Relaxed structures from a DFT study of these cases, among others:
- the (210) surface of HfSi (Pnma)
- the (111) surface of HfSi (Pnma)
- the (101) surface of HfSi (Pnma)
- the (110) surface of HfSi (Pnma)
- the (010) surface of HfSi (Pnma)
- the (001) surface of HfSi (Pnma)
- the (011) surface of HfSi (Pnma)
- the (100) surface of HfSi (Pnma)

They can include metastable forms and reference structures, such as a clean host or a free molecule. Learned potentials proposed many of the starting structures, and made any amorphous part.

A slab (20 Hf and 20 Si atoms), relaxed in rev-vdW-DF2 with the first 8 atoms held:
40
Lattice="3.7779 0 0 0 12.5247 0 0 0 28" pbc="T T F"
Si 2.833 3.169 11.748
Hf 2.833 5.787 12.386
Si 2.833 10.384 12.374
Hf 0.944 8.538 12.966
Hf 2.833 0.608 13.098
Hf 0.944 3.358 13.677
Si 0.944 11.287 13.69
Si 0.944 5.976 14.316
Si 2.833 6.87 6.021
Si 2.833 1.781 6.499
Hf 2.833 9.439 6.721
Hf 2.833 4.491 7.345
Hf 0.944 12.305 7.276
Si 0.945 2.581 7.81
Hf 0.944 7.122 7.951
Si 0.944 9.759 8.558
Si 2.833 11.317 8.867
Hf 2.833 1.426 9.467
Si 2.833 6.017 9.541
Hf 0.944 4.155 10.07
Hf 2.833 8.77 10.227
Si 0.944 6.921 10.824
Hf 0.944 11.511 10.796
Si 0.944 1.603 11.426
Si 2.833 7.543 14.638
Si 2.833 2.224 15.24
Hf 2.833 10.159 15.268
Hf 0.945 0.375 15.837
Hf 2.833 4.991 15.994
Si 0.944 3.129 16.523
Hf 0.944 7.719 16.596
Si 0.944 10.353 17.197
Si 2.833 11.911 17.506
Hf 2.833 2.023 18.113
Si 2.833 6.564 18.254
Hf 0.945 4.654 18.719
Hf 2.833 9.365 18.788
Hf 0.944 12.231 19.344
Si 0.945 7.364 19.565
Si 0.945 2.276 20.042

A slab (18 Hf and 20 Si atoms), relaxed in rev-vdW-DF2 with the first 8 atoms held:
38
Lattice="6.4546 0 0 -4.2435 7.5294 0 0 0 27" pbc="T T F"
Hf 0.733 4.896 11.313
Si 1.868 2.248 11.596
Hf 3.96 3.959 11.731
Si -1.452 6.364 12.386
Si 0.851 7.187 12.75
Hf -0.318 2.063 13.405
Si 1.775 3.774 13.54
Hf 2.91 1.125 13.823
Si -0.446 7.484 5.999
Hf -0.331 1.409 6.344
Si 0.582 3.903 6.706
Si 2.827 4.686 7.147
Si 3.826 1.384 7.836
Hf -2.468 7.104 7.826
Hf 0.699 6.184 8.196
Hf -1.449 3.666 8.507
Si -0.324 0.979 8.866
Hf 1.755 2.733 8.948
Si 2.79 5.133 9.566
Si -1.348 5.946 9.937
Hf 3.928 0.813 10.609
Si -0.432 2.523 10.746
Hf -3.53 7.401 11.048
Hf 2.93 6.15 14.088
Si 4.075 3.499 14.39
Hf -0.285 5.209 14.527
Si 4.991 0.076 15.198
Si 0.853 0.89 15.57
Hf 1.888 3.29 16.188
Si -2.488 5.043 16.27
Hf 5.09 2.356 16.629
Hf -1.3 7.368 16.94
Si -0.184 4.639 17.299
Hf 1.867 6.448 17.309
Si 0.816 1.337 17.988
Si 3.061 2.119 18.431
Hf -2.481 4.614 18.793
Si -0.153 6.067 19.137

A slab (18 Hf and 18 Si atoms), relaxed in rev-vdW-DF2 with the first 8 atoms held:
36
Lattice="6.4546 0 0 -4.2435 7.5294 0 0 0 26" pbc="T T F"
Hf 0.733 4.896 11.179
Si 1.868 2.248 11.462
Hf 3.96 3.959 11.597
Si -1.452 6.364 12.252
Si 0.851 7.187 12.615
Hf -0.318 2.063 13.271
Si 1.775 3.774 13.405
Hf 2.91 1.125 13.688
Hf -0.147 1.527 6.303
Si 0.59 4.022 6.542
Si 2.848 4.756 7.014
Si 3.871 1.251 7.594
Hf -2.544 7.14 7.792
Hf 0.732 6.201 8.139
Hf -1.463 3.645 8.348
Hf 1.78 2.702 8.749
Si -0.365 1.009 8.771
Si 2.798 5.113 9.445
Si -1.348 5.941 9.807
Hf 3.931 0.822 10.473
Si -0.428 2.54 10.616
Hf -3.526 7.402 10.912
Hf 2.925 6.149 13.955
Si 4.071 3.482 14.251
Hf -0.288 5.2 14.395
Si 4.991 0.08 15.061
Si 0.845 0.909 15.422
Hf 1.863 3.32 16.118
Si -2.447 5.013 16.096
Hf 5.106 2.376 16.519
Hf -1.333 7.35 16.728
Hf 1.943 6.412 17.075
Si -0.228 4.771 17.273
Si 0.795 1.266 17.853
Si 3.053 1.999 18.325
Hf 3.79 4.494 18.564

A slab (20 Hf and 22 Si atoms), relaxed in rev-vdW-DF2 with the first 8 atoms held:
42
Lattice="6.4546 0 0 -4.2435 7.5294 0 0 0 28" pbc="T T F"
Si -1.36 5.941 11.96
Hf 3.926 0.817 12.615
Si -0.436 2.528 12.75
Hf -3.545 7.409 13.033
Hf 0.733 4.896 13.322
Si 1.868 2.248 13.605
Hf 3.96 3.959 13.739
Si -1.452 6.364 14.395
Si 4.844 2.781 6.03
Si 0.587 3.553 6.358
Si 1.63 0.006 7.029
Hf 1.78 5.86 7.153
Hf -1.507 4.99 7.56
Hf 2.785 2.436 7.689
Si -0.315 7.37 7.82
Hf -0.399 1.505 8.114
Si 0.59 3.901 8.806
Si 2.888 4.679 9.199
Hf -2.5 7.102 9.816
Si 3.84 1.264 9.907
Hf 0.704 6.183 10.234
Hf -1.464 3.646 10.527
Si -0.329 1.012 10.793
Hf 1.775 2.711 10.935
Si 2.792 5.125 11.6
Si 0.85 7.18 14.755
Hf -0.344 2.064 15.42
Si 1.76 3.764 15.562
Hf 2.895 1.13 15.828
Hf 2.938 6.122 16.121
Si 4.046 3.511 16.447
Hf -0.312 5.203 16.538
Si 4.998 0.096 17.156
Si 0.841 0.875 17.549
Hf 1.83 3.271 18.241
Si -2.497 4.935 18.535
Hf 5.101 2.339 18.666
Hf -1.305 7.315 18.795
Hf 1.862 6.445 19.202
Si -0.199 4.769 19.326
Si 0.844 1.223 19.996
Si 3.041 1.995 20.325

A slab (20 Hf and 20 Si atoms), relaxed in rev-vdW-DF2 with the first 8 atoms held:
40
Lattice="6.4546 0 0 -4.2435 7.5294 0 0 0 27" pbc="T T F"
Si -1.36 5.941 11.596
Hf 3.926 0.817 12.252
Si -0.436 2.528 12.386
Hf -3.545 7.409 12.669
Hf 0.733 4.896 12.958
Si 1.868 2.248 13.241
Hf 3.96 3.959 13.376
Si -1.452 6.364 14.031
Si 0.572 3.543 6.095
Si -2.638 7.516 6.691
Hf 1.776 5.833 6.815
Hf -1.478 4.958 7.185
Hf 2.727 2.437 7.41
Si -0.324 7.394 7.393
Hf -0.401 1.529 7.78
Si 0.608 3.907 8.461
Si 2.922 4.685 8.842
Hf -2.504 7.105 9.453
Si 3.835 1.264 9.561
Hf 0.705 6.197 9.852
Hf -1.458 3.644 10.159
Si -0.33 1.005 10.432
Hf 1.771 2.706 10.571
Si 2.794 5.13 11.23
Si 0.849 7.175 14.398
Hf -0.339 2.07 15.057
Si 1.762 3.77 15.195
Hf 2.89 1.132 15.469
Hf 2.938 6.108 15.777
Si 4.051 3.512 16.067
Hf -0.309 5.2 16.175
Si 4.964 0.091 16.787
Si 0.824 0.87 17.167
Hf 1.833 3.248 17.848
Hf -1.296 2.339 18.218
Si -2.488 4.911 18.237
Hf -1.334 7.346 18.443
Hf 1.868 6.473 18.813
Si -0.174 4.79 18.937
Si 0.86 1.233 19.533

A slab (20 Hf and 18 Si atoms), relaxed in rev-vdW-DF2 with the first 8 atoms held:
38
Lattice="6.4546 0 0 -4.2435 7.5294 0 0 0 26" pbc="T T F"
Si -1.36 5.941 10.941
Hf 3.926 0.817 11.597
Si -0.436 2.528 11.731
Hf -3.545 7.409 12.014
Hf 0.733 4.896 12.303
Si 1.868 2.248 12.586
Hf 3.96 3.959 12.72
Si -1.452 6.364 13.376
Si 1.609 0.115 6.007
Hf 1.886 5.874 6.162
Hf -1.559 4.997 6.557
Si -0.288 7.354 6.726
Hf 2.883 2.458 6.757
Hf -0.421 1.493 7.187
Si 0.635 3.895 7.635
Si 2.887 4.675 8.223
Hf -2.495 7.1 8.775
Si 3.844 1.261 8.925
Hf 0.698 6.176 9.178
Hf -1.427 3.652 9.489
Si -0.319 0.993 9.792
Hf 1.758 2.723 9.913
Si 2.794 5.131 10.584
Si 0.848 7.173 13.733
Hf -0.327 2.053 14.403
Si 1.75 3.782 14.525
Hf 2.859 1.124 14.828
Hf 2.945 6.129 15.139
Si 4.042 3.515 15.392
Hf -0.316 5.205 15.542
Si 4.999 0.1 16.094
Si 0.797 0.88 16.682
Hf 1.853 3.283 17.13
Hf 5.004 2.318 17.559
Si -2.524 4.951 17.591
Hf -1.254 7.308 17.76
Hf 1.756 6.432 18.157
Si -0.177 4.661 18.311

A slab (18 Hf and 18 Si atoms), relaxed in rev-vdW-DF2 with the first 8 atoms held:
36
Lattice="6.4546 0 0 -4.2435 7.5294 0 0 0 26" pbc="T T F"
Si -1.36 5.941 10.807
Hf 3.926 0.817 11.462
Si -0.436 2.528 11.597
Hf -3.545 7.409 11.88
Hf 0.733 4.896 12.168
Si 1.868 2.248 12.451
Hf 3.96 3.959 12.586
Si -1.452 6.364 13.241
Si 1.697 0 5.957
Hf -1.495 5 6.429
Hf 2.913 2.447 6.704
Si -0.286 7.428 6.743
Hf -0.361 1.558 7.058
Si 0.665 3.922 7.523
Si 2.842 4.825 7.922
Hf -2.482 7.138 8.686
Si 3.863 1.283 8.834
Hf 0.697 6.189 9.07
Hf -1.442 3.669 9.352
Si -0.309 1.009 9.659
Hf 1.773 2.743 9.776
Si 2.81 5.133 10.421
Si 0.832 7.172 13.626
Hf -0.341 2.032 14.272
Si 1.741 3.767 14.389
Hf 2.873 1.107 14.696
Hf 2.945 6.116 14.978
Si 4.023 3.492 15.214
Hf -0.329 5.167 15.362
Si 0.8 7.48 16.126
Si 0.767 0.853 16.525
Hf 1.793 3.217 16.989
Hf 4.974 2.329 17.344
Si -2.526 4.877 17.305
Hf -1.317 7.305 17.619
Si -0.265 4.775 18.091

A slab (22 Hf and 20 Si atoms), relaxed in rev-vdW-DF2 with the first 8 atoms held:
42
Lattice="6.4546 0 0 -4.2435 7.5294 0 0 0 28" pbc="T T F"
Hf -1.478 3.65 11.885
Si -0.344 1.001 12.168
Hf 1.749 2.712 12.303
Si 2.791 5.118 12.958
Si -1.36 5.941 13.322
Hf 3.926 0.817 13.977
Si -0.436 2.528 14.112
Hf -3.545 7.409 14.395
Hf 2.814 3.587 6.209
Hf 0.706 1.18 6.456
Si -2.605 6.108 6.519
Hf 3.722 0.349 6.792
Si 4.938 2.626 7.3
Si 0.646 3.597 7.598
Hf 1.744 5.894 8.378
Si 1.63 0 8.571
Hf -1.5 4.927 8.784
Hf 2.785 2.403 9.075
Si -0.315 7.291 9.374
Hf -0.424 1.479 9.51
Si 0.598 3.885 10.135
Si 2.882 4.696 10.519
Hf -2.524 7.092 11.193
Si 3.818 1.281 11.307
Hf 0.699 6.163 11.598
Hf 0.733 4.895 14.682
Si 1.857 2.248 14.973
Hf 3.956 3.967 15.087
Si -1.451 6.363 15.761
Si 0.834 7.173 16.145
Hf -0.356 2.05 16.77
Si 1.746 3.768 16.907
Hf 2.89 1.126 17.205
Hf 2.932 6.131 17.496
Si 4.045 3.53 17.709
Hf -0.313 5.165 17.902
Si 0.785 7.462 18.682
Si 0.737 0.903 18.98
Hf 1.953 3.181 19.489
Hf 4.968 2.349 19.824
Si -2.418 4.951 19.761
Hf -1.383 7.471 20.071

A slab (20 Hf and 20 Si atoms), relaxed in rev-vdW-DF2 with the first 8 atoms held:
40
Lattice="6.4546 0 0 -4.2435 7.5294 0 0 0 27" pbc="T T F"
Hf -1.478 3.65 11.596
Si -0.344 1.001 11.88
Hf 1.749 2.712 12.014
Si 2.791 5.118 12.669
Si -1.36 5.941 13.033
Hf 3.926 0.817 13.688
Si -0.436 2.528 13.823
Hf -3.545 7.409 14.106
Hf 0.5 1.072 6.283
Si -2.572 6.185 6.335
Hf 3.875 0.238 6.605
Si 4.84 2.677 6.938
Si 0.623 3.558 7.325
Hf 1.745 5.936 8.103
Si 1.678 0.015 8.312
Hf -1.509 4.936 8.505
Hf 2.784 2.416 8.729
Hf -0.431 1.472 9.224
Si -0.306 7.283 9.153
Si 0.598 3.885 9.836
Si 2.882 4.691 10.215
Hf -2.522 7.088 10.923
Si 3.813 1.293 11.025
Hf 0.711 6.156 11.327
Hf 0.721 4.903 14.375
Si 1.862 2.236 14.677
Hf 3.953 3.971 14.779
Si -1.451 6.368 15.487
Si 0.833 7.174 15.866
Hf -0.349 2.057 16.478
Si 1.738 3.776 16.549
Hf 2.891 1.113 16.973
Hf 2.94 6.122 17.198
Si 3.997 3.514 17.391
Hf -0.314 5.123 17.599
Si 0.809 7.501 18.377
Si 0.835 0.852 18.764
Hf 1.8 3.291 19.097
Hf -1.279 2.458 19.42
Si -2.451 4.874 19.367

A slab (24 Hf and 20 Si atoms), relaxed in rev-vdW-DF2 with the first 8 atoms held:
44
Lattice="5.2335 0 0 0 10.2176 0 0 0 27" pbc="T T F"
Hf 1.956 1.872 11.599
Hf 0.661 6.981 11.599
Si 1.878 4.569 11.755
Si 0.739 9.678 11.755
Si 3.356 3.578 13.473
Si 4.495 8.687 13.473
Hf 4.573 1.166 13.63
Hf 3.277 6.275 13.63
Hf 3.227 4.395 6.232
Hf 4.623 9.505 6.232
Si 0.651 5.072 6.49
Si 1.965 10.182 6.49
Hf 0.708 2.345 6.64
Hf 1.908 7.454 6.64
Hf 3.313 1.629 8.402
Si 4.584 4.026 8.416
Hf 4.537 6.738 8.402
Si 3.266 9.135 8.416
Hf 1.983 4.637 9.046
Hf 0.634 9.746 9.046
Si 0.781 2.216 9.246
Si 1.836 7.324 9.246
Si 4.482 1.25 10.896
Si 3.368 6.358 10.896
Hf 4.576 3.951 11.088
Hf 3.274 9.059 11.088
Hf 0.657 4.196 14.14
Hf 1.96 9.305 14.14
Si 1.865 1.789 14.332
Si 0.752 6.897 14.332
Si 3.398 0.823 15.982
Si 4.453 5.931 15.983
Hf 3.251 3.51 16.183
Hf 4.6 8.619 16.183
Hf 0.697 1.409 16.826
Si 0.65 4.121 16.813
Hf 1.92 6.518 16.826
Si 1.968 9.23 16.813
Hf 3.324 0.694 18.589
Hf 4.525 5.801 18.589
Si 4.583 3.074 18.738
Si 3.269 8.183 18.738
Hf 2.006 3.748 18.997
Hf 0.612 8.864 18.997

A slab (20 Hf and 20 Si atoms), relaxed in rev-vdW-DF2 with the first 8 atoms held:
40
Lattice="5.2335 0 0 0 10.2176 0 0 0 26" pbc="T T F"
Hf 1.956 1.872 11.086
Hf 0.661 6.981 11.086
Si 1.878 4.569 11.243
Si 0.739 9.678 11.243
Si 3.356 3.578 12.961
Si 4.495 8.687 12.961
Hf 4.573 1.166 13.117
Hf 3.277 6.275 13.117
Si 0.66 4.905 6.072
Si 1.955 10.014 6.072
Hf 0.654 2.159 6.224
Hf 1.963 7.267 6.224
Si 4.37 3.996 7.655
Si 3.479 9.104 7.656
Hf 3.261 1.565 8.038
Hf 4.589 6.674 8.038
Hf 1.916 4.653 8.535
Hf 0.701 9.761 8.534
Si 0.718 2.256 8.765
Si 1.899 7.365 8.765
Si 4.487 1.245 10.413
Si 3.363 6.354 10.413
Hf 4.578 3.953 10.538
Hf 3.273 9.062 10.538
Hf 0.656 4.193 13.665
Hf 1.961 9.302 13.666
Si 1.871 1.793 13.79
Si 0.746 6.901 13.79
Si 3.335 0.782 15.438
Si 4.516 5.89 15.438
Hf 3.318 3.494 15.669
Hf 4.532 8.603 15.669
Hf 0.645 1.472 16.166
Hf 1.973 6.581 16.165
Si 0.862 4.151 16.548
Si 1.753 9.259 16.548
Hf 3.271 0.878 17.979
Hf 4.577 5.988 17.979
Si 4.573 3.241 18.132
Si 3.276 8.35 18.132

A slab (20 Hf and 24 Si atoms), relaxed in rev-vdW-DF2 with the first 8 atoms held:
44
Lattice="5.2335 0 0 0 10.2176 0 0 0 28" pbc="T T F"
Si 4.495 1.263 12.804
Si 3.356 6.372 12.804
Hf 4.573 3.96 12.961
Hf 3.277 9.069 12.961
Hf 1.956 1.872 13.473
Hf 0.661 6.981 13.473
Si 1.878 4.569 13.629
Si 0.739 9.678 13.629
Si 1.609 3.31 6.31
Si 1.008 8.419 6.31
Si 3.203 1.648 7.568
Si 4.647 6.757 7.568
Hf 3.402 4.335 7.928
Hf 4.449 9.444 7.928
Si 0.848 4.9 8.296
Si 1.769 10.008 8.296
Hf 0.513 2.192 8.428
Hf 2.104 7.301 8.428
Si 4.546 4.035 10.269
Si 3.305 9.144 10.269
Hf 3.246 1.634 10.414
Hf 4.605 6.743 10.415
Hf 1.98 4.634 10.912
Hf 0.637 9.743 10.912
Si 0.73 2.223 11.092
Si 1.887 7.332 11.092
Si 3.347 3.609 15.342
Si 4.503 8.718 15.341
Hf 4.597 1.198 15.522
Hf 3.253 6.307 15.522
Hf 0.629 4.198 16.019
Hf 1.988 9.307 16.019
Si 1.929 1.796 16.165
Si 0.688 6.905 16.165
Hf 3.13 3.64 18.006
Hf 4.721 8.749 18.006
Si 3.466 0.932 18.137
Si 4.385 6.041 18.137
Hf 0.785 1.496 18.506
Hf 1.832 6.605 18.506
Si 0.586 4.184 18.866
Si 2.031 9.292 18.866
Si 4.225 2.521 20.124
Si 3.626 7.628 20.123

A slab (24 Hf and 24 Si atoms), relaxed in rev-vdW-DF2 with the first 8 atoms held:
48
Lattice="5.2335 0 0 0 10.2176 0 0 0 27" pbc="T T F"
Hf 1.956 4.666 11.755
Hf 0.661 9.775 11.755
Si 0.739 2.254 11.911
Si 1.878 7.362 11.911
Si 4.495 1.263 13.63
Si 3.356 6.372 13.63
Hf 4.573 3.96 13.786
Hf 3.277 9.069 13.786
Si 3.391 4.508 5.875
Si 4.459 9.617 5.875
Hf 4.586 2.039 6.3
Hf 3.264 7.148 6.3
Si 1.915 2.688 6.569
Si 0.701 7.797 6.569
Hf 0.675 5.097 6.749
Hf 1.942 10.205 6.749
Si 3.301 1.713 8.559
Si 4.549 6.822 8.559
Hf 3.27 4.414 8.685
Hf 4.58 9.523 8.685
Hf 0.649 2.328 9.191
Hf 1.968 7.436 9.191
Si 0.743 5.02 9.39
Si 1.874 10.128 9.39
Si 4.487 4.038 11.078
Si 3.363 9.146 11.078
Hf 3.28 1.627 11.255
Hf 4.57 6.736 11.255
Hf 1.953 1.89 14.285
Hf 0.664 6.998 14.285
Si 1.87 4.588 14.463
Si 0.747 9.697 14.463
Si 3.36 3.606 16.151
Si 4.491 8.715 16.151
Hf 4.585 1.189 16.349
Hf 3.266 6.298 16.349
Hf 0.654 4.212 16.855
Hf 1.963 9.321 16.855
Si 1.932 1.804 16.982
Si 0.685 6.912 16.982
Hf 3.292 3.529 18.792
Hf 4.558 8.638 18.792
Si 3.318 0.829 18.972
Si 4.532 5.937 18.972
Hf 0.647 1.478 19.241
Hf 1.97 6.587 19.24
Si 0.774 4.118 19.666
Si 1.843 9.227 19.666
